Relaxed surfaces of CaYIn (P63/mmc)

Miller indices refer to the conventional cell with roughly a = 5.4 Å, c = 6.8 Å. A slab's termination, or an adsorbate's site, needn't be the most stable one. Unless it was free, the lattice is the bulk crystal's, which may come from another functional.

A (10-12) slab (10 Ca, 10 In and 10 Y atoms), relaxed in r2SCAN:
30
Lattice="5.4075 0 0 0 11.6388 0 0 0 27.3469" pbc="T T F"
Ca 0 2.32 7.583
Ca 2.704 7.846 7.657
In 0 5.65 7.86
Y 2.704 0.061 8.165
In 0 10.261 8.52
Y 2.704 4.521 8.788
Y 0 7.598 10.287
In 2.704 1.94 10.568
Ca 0 4.004 10.904
Ca 2.704 9.749 10.894
Y 0 0.512 11.229
In 2.704 6.409 11.424
Y 2.704 3.904 13.247
In 0 9.709 13.211
Ca 2.704 0.333 13.673
Ca 0 6.153 13.673
In 0 2.596 14.136
Y 2.704 8.401 14.1
In 2.704 5.897 15.923
Y 0 0.154 16.118
Ca 0 8.301 16.443
Ca 2.704 2.556 16.452
In 2.704 10.365 16.779
Y 0 4.707 17.06
Y 2.704 7.784 18.559
In 0 2.044 18.827
Y 2.704 0.605 19.182
In 0 6.655 19.487
Ca 2.704 4.459 19.69
Ca 0 9.985 19.764

A (11-24) slab (16 Ca, 16 In and 16 Y atoms), relaxed in r2SCAN:
48
Lattice="9.3661 0 0 0 12.8337 0 0 0 25.4894" pbc="T T F"
Ca 0.437 1.981 7.367
Ca 8.929 8.398 7.367
In 8.147 5.012 7.835
In 1.219 11.429 7.835
Y 1.71 5.508 8.308
Y 7.656 11.925 8.308
Ca 5.185 6.21 8.36
Ca 4.181 12.627 8.36
In 3.146 2.869 9.129
In 6.22 9.286 9.129
Y 6.277 2.936 9.235
Y 3.089 9.353 9.235
Y 1.532 0.473 10.555
Ca 0.018 3.622 10.626
Y 7.834 6.89 10.555
Ca 9.348 10.039 10.626
In 7.8 0.687 10.885
In 1.566 7.104 10.885
Y 3.219 4.6 11.809
Y 6.147 11.017 11.809
Ca 4.695 1.357 11.905
Ca 4.671 7.774 11.905
In 6.324 4.638 12.075
In 3.042 11.055 12.075
In 1.641 2.383 13.414
In 7.726 8.8 13.414
Ca 0.012 5.664 13.584
Ca 9.354 12.081 13.584
Y 7.902 2.421 13.681
Y 1.464 8.838 13.681
In 3.117 6.334 14.604
In 6.249 12.751 14.604
Y 3.151 0.131 14.934
Ca 4.701 3.399 14.863
Y 6.215 6.548 14.934
Ca 4.665 9.816 14.863
Y 1.594 4.085 16.254
Y 7.772 10.502 16.254
In 7.83 4.152 16.36
In 1.537 10.569 16.36
Ca 0.502 0.811 17.129
Ca 8.864 7.228 17.129
Y 6.393 1.513 17.181
Y 2.973 7.93 17.181
In 3.464 2.009 17.654
In 5.902 8.426 17.654
Ca 5.12 5.04 18.123
Ca 4.246 11.457 18.123

A (11-20) slab (10 Ca, 10 In and 10 Y atoms), relaxed in r2SCAN:
30
Lattice="6.9093 0 0 0 9.3661 0 0 0 26.115" pbc="T T F"
Y 5.182 3.348 7.549
Y 1.727 6.018 7.549
Ca 0 0 7.663
Ca 3.455 0 7.663
In 1.727 2.955 7.665
In 5.182 6.411 7.665
In 5.182 1.629 10.275
In 1.727 7.737 10.275
Y 1.727 1.5 10.391
Ca 0 4.683 10.353
Ca 3.455 4.683 10.353
Y 5.182 7.866 10.391
Ca 0 0 13.058
Ca 3.455 0 13.058
In 1.727 3.13 13.058
Y 5.182 3.103 13.058
In 5.182 6.236 13.058
Y 1.727 6.263 13.058
Y 1.727 1.5 15.724
Y 5.182 7.866 15.724
In 5.182 1.629 15.84
Ca 0 4.683 15.762
Ca 3.455 4.683 15.762
In 1.727 7.737 15.84
In 1.727 2.955 18.45
In 5.182 6.411 18.45
Ca 0 0 18.452
Ca 3.455 0 18.452
Y 5.182 3.348 18.566
Y 1.727 6.018 18.566

A (10-11) slab (16 Ca, 16 In and 16 Y atoms), relaxed in r2SCAN:
48
Lattice="8.7738 0 0 -3.3328 10.2887 0 0 0 30.8061" pbc="T T F"
Ca 2.57 0.849 7.763
Y -1.472 7.787 8.348
Y 0.107 3.241 8.406
In 8.647 0.001 9.218
Ca 3.662 6.815 9.212
Ca 5.535 1.852 9.448
In 6.689 5.046 9.355
In 0.942 8.907 9.817
In 2.666 3.648 9.954
Y 0.726 5.954 10.998
Y 2.593 0.821 11.255
Ca -2.424 7.831 11.559
Ca -0.648 2.557 11.655
Y 3.421 9.625 11.754
Y 5.161 4.534 11.965
In 3.428 6.831 13.125
In 5.181 1.654 13.161
Ca 2.093 3.614 13.426
Ca 0.43 8.584 13.443
In 0.743 0.24 13.767
In -0.892 5.39 13.771
Y 6.181 7.673 15.074
Y 7.931 2.578 15.174
Ca 3.166 9.6 15.328
Ca 4.825 4.356 15.478
Y 3.393 1.09 15.632
Y 1.81 6.284 15.732
In 1.807 3.428 17.039
In 0.11 8.566 17.035
Ca 0.457 0.054 17.38
Ca -1.213 5.373 17.363
In 6.143 2.014 17.645
In 4.563 7.126 17.681
Y 2.831 9.423 18.841
Y 4.57 4.332 19.052
Ca 3.198 1.111 19.151
Ca 1.641 6.125 19.247
Y -0.043 2.847 19.551
Y -1.508 8.003 19.808
In 8.658 0.02 20.852
In 7.049 5.05 20.989
Ca 5.789 1.816 21.358
In 1.303 8.911 21.451
In 2.677 3.668 21.588
Ca 4.329 7.141 21.594
Y 2.443 0.427 22.4
Y 0.69 6.17 22.459
Ca -0.02 2.819 23.043

A (21-31) slab (12 Ca, 12 In and 12 Y atoms), relaxed in r2SCAN with the first 15 atoms held:
36
Lattice="8.7738 0 0 0.4419 11.6305 0 0 0 25.4451" pbc="T T F"
Y 4.081 1.666 10.936
Ca 4.829 9.745 11.079
Y 5.135 6.193 11.222
In 6.801 3.615 11.794
Ca 7.107 0.063 11.937
In 7.855 8.142 12.08
Y 0.748 5.564 12.651
Ca 1.054 2.012 12.794
Y 1.802 10.091 12.937
In 3.469 7.513 13.508
Ca 3.775 3.961 13.651
In 4.081 0.409 13.794
Y 6.189 9.462 14.366
Ca 6.495 5.91 14.509
Y 6.801 2.358 14.652
Ca 2.513 1.832 7.835
Y 4.144 10.081 7.788
In 5.727 0.64 8.547
Ca 5.235 4.055 8.512
In 5.481 7.494 8.498
Y 7.829 9.65 9.099
Ca 8.186 5.793 9.291
Y 8.369 2.165 9.625
In 1.89 11.193 9.91
Ca 2.208 7.698 10.048
In 2.298 4.187 10.262
In 9.001 11.398 15.221
In 0.622 4.455 15.555
Ca 0.307 7.936 15.609
Y 2.183 1.813 16.053
Ca 3.285 9.771 16.219
Y 3.413 5.976 16.449
In 4.841 3.274 16.835
In 5.942 7.927 17.05
Ca 5.972 0.061 17.16
Y 7.169 5.033 17.67

A (10-10) slab (6 Ca, 6 In and 6 Y atoms), relaxed in r2SCAN:
18
Lattice="5.4075 0 0 0 6.9093 0 0 0 29.3492" pbc="T T F"
Ca 0 3.678 7.892
In 2.704 4.937 9.15
Y 2.704 1.311 9.255
In 0 1.851 10.75
Y 0 5.511 10.676
Ca 2.704 3.457 12.215
Ca 2.704 6.897 12.499
Y 0 1.72 13.89
In 0 5.187 13.856
In 2.704 1.732 15.493
Y 2.704 5.174 15.459
Ca 0 3.443 16.85
Ca 0 0.003 17.134
In 2.704 5.306 18.599
Y 2.704 2.057 18.674
Y 0 4.765 20.094
In 0 1.482 20.199
Ca 2.704 0.224 21.457

A (21-31) slab (24 Ca, 24 In and 24 Y atoms), relaxed in r2SCAN with the first 30 atoms held:
72
Lattice="11.6388 0 0 -0.6662 17.535 0 0 0 25.5879" pbc="T T F"
Y 1.487 4.753 10.936
Y 1.154 13.52 10.936
Ca 9.588 4.312 11.079
Ca 9.255 13.08 11.079
Y 6.05 3.871 11.222
Y 5.717 12.639 11.222
In 3.538 2.108 11.794
In 3.205 10.876 11.794
Ca 0 1.668 11.937
Ca -0.333 10.435 11.937
In 8.101 1.227 12.08
In 7.768 9.994 12.08
Y 5.256 8.231 12.651
Y 4.922 16.999 12.651
Ca 1.718 7.791 12.794
Ca 1.385 16.558 12.794
Y 9.819 7.35 12.937
Y 9.486 16.117 12.937
In 7.306 5.587 13.508
In 6.973 14.354 13.508
Ca 3.769 5.146 13.651
Ca 3.435 13.913 13.651
In 0.231 4.705 13.794
In -0.102 13.473 13.794
Y 9.357 2.942 14.366
Y 9.024 11.71 14.366
Ca 5.819 2.501 14.509
Ca 5.486 11.269 14.509
Y 2.282 2.061 14.652
Y 1.949 10.828 14.652
Y 9.639 13.671 7.803
Ca 1.262 15.041 7.81
Y 10.321 5.131 7.891
Ca 3.786 4.025 8.417
In 7.549 3.718 8.527
In 7.055 12.315 8.507
Ca 3.593 12.416 8.541
In 0.276 11.73 8.564
In 0.518 2.879 8.74
Y 9.584 1.251 9.13
Y 9.304 10.044 9.116
Ca 5.794 0.956 9.278
Ca 5.496 9.576 9.373
Y 1.868 9.002 9.514
Y 2.176 0.424 9.642
In 10.591 16.018 9.903
Ca 7.485 6.823 10.018
In 10.941 7.327 10.036
Ca 7.086 15.611 9.992
In 3.609 15.408 10.232
In 3.996 6.612 10.378
In 11.412 0.202 15.21
In 11.132 8.941 15.356
Ca 7.655 8.738 15.596
In 3.8 17.021 15.552
Ca 7.256 17.525 15.57
In 4.15 8.33 15.685
Y 1.592 6.39 15.946
Y 1.235 15.347 16.074
Ca 9.245 14.772 16.215
Ca 9.613 5.857 16.31
Y 5.823 5.563 16.458
Y 5.437 14.304 16.472
In 3.25 3.935 16.848
Ca 11.149 11.932 17.047
In 2.826 12.619 17.024
In 7.858 3.096 17.061
In 7.686 12.034 17.081
Ca -0.018 2.788 17.17
Y 5.086 1.683 17.697
Ca 1.84 9.308 17.778
Y 5.102 10.678 17.785

A (21-32) slab (14 Ca, 14 In and 14 Y atoms), relaxed in r2SCAN:
42
Lattice="8.7738 0 0 -2.1083 12.6594 0 0 0 25.2769" pbc="T T F"
Ca 5.156 7.292 7.696
Ca 6.007 1.298 7.868
Y -0.048 3.785 7.876
In -1.046 9.634 7.922
In 1.945 6.021 8.298
Y 0.213 12.462 8.257
Ca 3.35 3.1 9.245
Ca 2.216 9.217 9.154
In 6.204 4.68 9.316
Y 5.393 11.103 9.277
Y -0.749 7.168 9.722
In 0.096 1.249 9.814
In 2.475 12.457 10.591
Y 3.61 6.275 10.826
Ca -0.388 10.522 11.073
Ca 0.676 4.283 11.182
Y 6.218 2.409 11.344
In 5.331 8.796 11.318
Y 2.017 1.231 12.342
In 0.938 7.601 12.384
Ca 6.666 5.73 12.638
Ca 5.611 12.059 12.638
In 3.619 3.858 12.893
Y 2.541 10.229 12.935
Y 7.113 9.051 13.933
In 8 2.664 13.959
Ca 3.881 7.177 14.094
Ca 4.945 0.937 14.204
Y 0.947 5.185 14.451
In -0.026 11.662 14.686
In 4.462 10.21 15.463
Y 5.307 4.292 15.555
Y 7.938 0.357 16
In 7.127 6.78 15.961
Ca 1.207 8.36 16.032
Ca 2.341 2.243 16.123
In 2.613 5.439 16.978
Y 2.236 11.657 17.02
In 5.604 1.826 17.355
Y 4.605 7.675 17.401
Ca -1.45 10.162 17.409
Ca -0.599 4.168 17.581

A (11-23) slab (24 Ca, 24 In and 24 Y atoms), relaxed in r2SCAN:
72
Lattice="11.6388 0 0 4.1017 17.149 0 0 0 25.8195" pbc="T T F"
Ca 11.016 0.776 7.308
Ca 2.31 5.609 8.217
In 4.246 8.459 8.319
In 12.229 17.087 8.348
Ca 10.057 14.378 8.372
Y 6.134 6.147 8.549
Y 14.024 14.679 8.66
Ca 4.222 11.684 8.819
Ca 8.106 3.203 8.989
In 11.449 3.422 9.101
In 7.58 12.138 9.097
Y 6.249 14.88 9.069
Y 10.522 6.308 9.415
Ca 9.813 9.816 9.681
In 4.534 3.724 9.893
Y 13.444 9.339 9.895
In 12.315 12.277 9.859
Ca 2.091 1.106 9.986
Y 5.812 0.883 10.132
Y 6.405 9.536 10.572
Y 10.242 1.033 10.811
In 7.882 6.792 10.911
In 4.009 15.405 11.14
Ca 4.01 6.88 11.166
Ca 11.939 15.455 11.24
Y 1.823 4.202 11.55
In 8.388 15.667 11.46
Y 9.714 12.787 11.587
In 12.309 7.099 11.767
Ca 6.075 12.864 11.904
Ca 9.875 4.281 12.082
Y 6.401 4.443 12.437
In 3.88 10.142 12.406
Y 14.196 12.94 12.402
In 7.725 1.633 12.614
Ca 11.942 10.314 12.827
Ca 4.131 1.866 12.993
In 8.348 10.547 13.206
In 0.555 2.038 13.414
Y 9.673 7.737 13.382
Y 5.979 16.389 13.417
Ca 6.199 7.899 13.737
Ca 14.1 16.465 13.916
In 3.765 5.081 14.053
Y 10.461 16.542 14.233
Y 2.612 7.978 14.27
In 11.787 13.662 14.36
Ca 8.236 13.874 14.58
Ca 12.064 5.3 14.653
In 4.527 13.924 14.68
In 8.192 5.388 14.909
Y 5.831 11.147 15.009
Y 9.669 2.644 15.248
Y 10.261 11.297 15.687
Ca 13.983 11.074 15.833
Y 2.63 2.841 15.924
In 11.54 8.456 15.926
In 7.86 17.052 15.96
Ca 6.261 2.364 16.139
Y 5.552 5.872 16.405
In 8.494 0.042 16.722
In 4.624 8.758 16.719
Ca 7.968 8.977 16.83
Y 13.927 14.449 16.751
Ca 0.213 0.496 17
Y 6.152 14.65 17.159
Y 9.939 6.033 17.271
Ca 10.118 14.95 17.448
In 11.827 3.721 17.501
In 7.946 12.242 17.471
Ca 2.125 6.571 17.602
Ca 5.057 11.404 18.512

A (22-41) slab (16 Ca, 16 In and 16 Y atoms), relaxed in r2SCAN with the first 18 atoms held:
48
Lattice="9.3661 0 0 4.6831 14.0807 0 0 0 25.5821" pbc="T T F"
Y 3.122 7.438 10.967
In 6.244 7.438 10.967
Ca 9.366 9.133 11.298
Y 6.244 10.828 11.63
In 12.488 10.828 11.63
Ca 9.366 12.523 11.962
In 1.561 0.138 12.294
Y 7.805 0.138 12.294
Ca 4.683 1.833 12.625
Y 1.561 3.528 12.957
In 7.805 3.528 12.957
Ca 4.683 5.223 13.289
Y 7.805 6.918 13.62
In 10.927 6.918 13.62
Ca 4.683 8.614 13.952
In 7.805 10.309 14.284
Y 10.927 10.309 14.284
Ca 4.683 12.004 14.615
Y 10.656 5.394 7.696
In 7.716 5.062 8.045
Ca 4.751 6.106 8.066
Y 8.128 8.179 8.23
In 11.22 8.308 8.276
Ca 4.742 9.656 8.677
Y 10.754 11.464 8.939
In 7.674 11.408 8.977
Ca 4.714 13.063 9.334
Y 3.265 0.691 9.606
In 6.334 0.569 9.674
Ca 9.264 2.435 9.801
In 2.921 4.052 10.134
Y 6.054 3.796 10.284
Ca 9.241 5.715 10.81
Y 7.912 13.691 14.863
In 11.061 13.763 15.185
Ca 9.51 1.265 15.481
Y 6.155 3.043 15.613
In 3.064 3.133 15.585
Ca 9.363 4.711 15.959
Y 3.299 6.352 16.3
In 6.393 6.38 16.28
Ca 9.369 8.101 16.598
In 12.287 9.594 16.95
Y 6.004 9.658 16.978
Ca 9.297 11.595 17.229
In 6.322 12.871 17.4
Y 12.71 12.567 17.705
Ca 3.663 1.189 17.951

A (22-41) slab (32 Ca, 32 In and 32 Y atoms), relaxed in r2SCAN with the first 38 atoms held:
96
Lattice="14.839 0 0 -5.9117 17.7749 0 0 0 25.9138" pbc="T T F"
Ca 1.247 5.35 10.967
Ca -1.709 14.237 10.967
In 3.84 2.922 11.298
Y 1.87 8.847 11.298
In 0.885 11.81 11.298
Y -1.086 17.735 11.298
Ca 4.464 6.42 11.63
Ca 1.508 15.307 11.63
In 8.043 1.03 11.962
Y 7.057 3.992 11.962
In 5.087 9.917 11.962
Y 4.102 12.88 11.962
Ca 7.681 7.49 12.294
Ca 4.725 16.377 12.294
Y 11.26 2.1 12.625
In 10.275 5.062 12.625
Y 8.304 10.987 12.625
In 7.319 13.95 12.625
Ca 10.898 8.56 12.957
Ca 7.942 17.447 12.957
In -0.362 3.17 13.289
Y -1.347 6.132 13.289
In -3.318 12.057 13.289
Y -4.303 15.02 13.289
Ca 2.232 0.742 13.62
Ca -0.724 9.63 13.62
Y 2.855 4.24 13.952
In 1.87 7.202 13.952
Y -0.101 13.127 13.952
In -1.086 16.09 13.952
Ca 5.449 1.812 14.284
Ca 2.493 10.7 14.284
In 6.072 5.31 14.615
Y 5.087 8.272 14.615
In 3.116 14.197 14.615
Y 2.131 17.16 14.615
Ca 8.666 2.882 14.947
Ca 5.71 11.77 14.947
Ca 14.162 0.817 7.645
Y 0.351 6.41 7.894
Y -2.547 15.377 7.877
In 0.951 3.497 8.176
In -1.883 12.481 8.321
Ca 3.11 1.106 8.369
Ca 0.068 9.972 8.391
Y 3.885 4.844 8.596
In 2.988 7.793 8.626
Y 1.002 13.792 8.556
In 0.094 16.742 8.628
Ca 6.442 2.172 8.996
Ca 3.455 11.02 8.989
In 7.136 5.515 9.302
Y 6.185 8.446 9.268
In 4.187 14.396 9.298
Y 3.255 17.348 9.287
Ca 9.654 3.247 9.641
Ca 6.691 12.085 9.637
Y 10.263 6.842 9.928
In 12.123 0.81 10.002
In 9.163 9.717 10.004
Y 7.239 15.67 9.988
Ca 12.971 4.157 10.116
Ca 10.002 13.101 10.098
In -1.31 7.59 10.43
In -4.317 16.52 10.384
Y -2.503 10.518 10.614
Y 0.673 1.757 10.726
Y 9.24 6.475 15.188
Y 6.503 15.489 15.3
In 11.222 0.642 15.484
In 8.317 9.487 15.53
Ca 11.781 4.075 15.798
Ca 8.838 12.906 15.815
In -2.21 7.422 15.912
Y -3.238 10.336 15.926
In -5.162 16.29 15.91
Y -0.35 1.39 15.986
Ca 0.258 4.985 16.273
Ca -2.69 13.922 16.277
In 2.777 2.718 16.611
Y 0.746 8.659 16.627
In -0.186 11.611 16.616
Y -2.184 17.561 16.646
Ca 3.471 6.061 16.918
Ca 0.545 14.987 16.925
In 6.925 0.439 17.288
Y 6.028 3.388 17.318
In 3.907 9.265 17.286
Y 2.999 12.214 17.358
Ca 6.803 7.126 17.545
Ca 3.933 16.035 17.523
In 5.884 13.526 17.593
In 8.962 4.735 17.737
Y 9.561 1.822 18.02
Y 6.548 10.63 18.037
Ca 10.59 7.415 18.268
